Relaxed structures: P-62m TaN(10-11) on P42/nmc HfO2(100)

2 cells of TaN(10-11) on 3 of HfO2(100), with [1-210] along [001]; the film is strained by −0.1% and −0.8% in the plane and +0.4% along its normal. The learned potential PET-MAD placed the film on the substrate, for up to three pairs of terminations. DFT then relaxed up to 6 Å on each side of the interface, with the rest of the substrate held and the rest of the film rigid, and the same atoms of each slab alone.

The strained slab of P-62m TaN(10-11) alone (30 N and 30 Ta atoms), relaxed in r2SCAN+rVV10:
60
Lattice="0 5.1523 0 -10.6927 0 0 0 0 25.6" pbc="T T F"
N -9.788 2.162 7.048
N -4.441 4.738 7.048
Ta -2.813 0.53 7.611
Ta -8.159 3.106 7.611
Ta -5.924 0.558 7.945
N -6.071 2.557 7.885
Ta -0.578 3.134 7.945
N -0.725 5.133 7.885
Ta -9.397 0.532 8.275
Ta -4.051 3.108 8.275
N -2.125 2.148 8.881
N -7.471 4.724 8.881
N -8.322 2.132 9.411
N -2.976 4.708 9.411
Ta -1.144 0.566 9.941
Ta -6.491 3.142 9.941
N -9.794 0.022 10.356
Ta -4.455 0.573 10.364
N -4.448 2.598 10.356
Ta -9.801 3.149 10.364
Ta -7.761 0.565 10.754
Ta -2.415 3.141 10.754
N -0.592 2.137 11.324
N -5.939 4.713 11.324
N -6.747 2.131 11.843
N -1.401 4.707 11.843
Ta -10.273 0.573 12.391
Ta -4.926 3.149 12.391
N -8.245 0.009 12.803
Ta -2.873 0.566 12.799
N -2.898 2.586 12.803
Ta -8.219 3.142 12.799
Ta -6.184 0.569 13.214
Ta -0.837 3.145 13.214
N -9.696 2.148 13.759
N -4.35 4.724 13.759
N -5.179 2.143 14.295
N -10.525 4.72 14.295
Ta -8.703 0.568 14.856
Ta -3.356 3.144 14.856
N -6.66 0.021 15.257
Ta -1.287 0.578 15.269
N -1.314 2.597 15.257
Ta -6.633 3.154 15.269
Ta -4.619 0.573 15.658
Ta -9.965 3.15 15.658
N -8.142 2.148 16.195
N -2.796 4.724 16.195
N -3.639 2.168 16.756
N -8.985 4.744 16.756
Ta -7.031 0.551 17.307
Ta -1.685 3.127 17.307
Ta -10.544 0.569 17.69
Ta -5.198 3.145 17.69
N -10.371 2.559 17.779
N -5.025 5.135 17.779
Ta -2.971 0.539 17.974
Ta -8.318 3.115 17.974
N -6.681 2.185 18.578
N -1.335 4.761 18.578
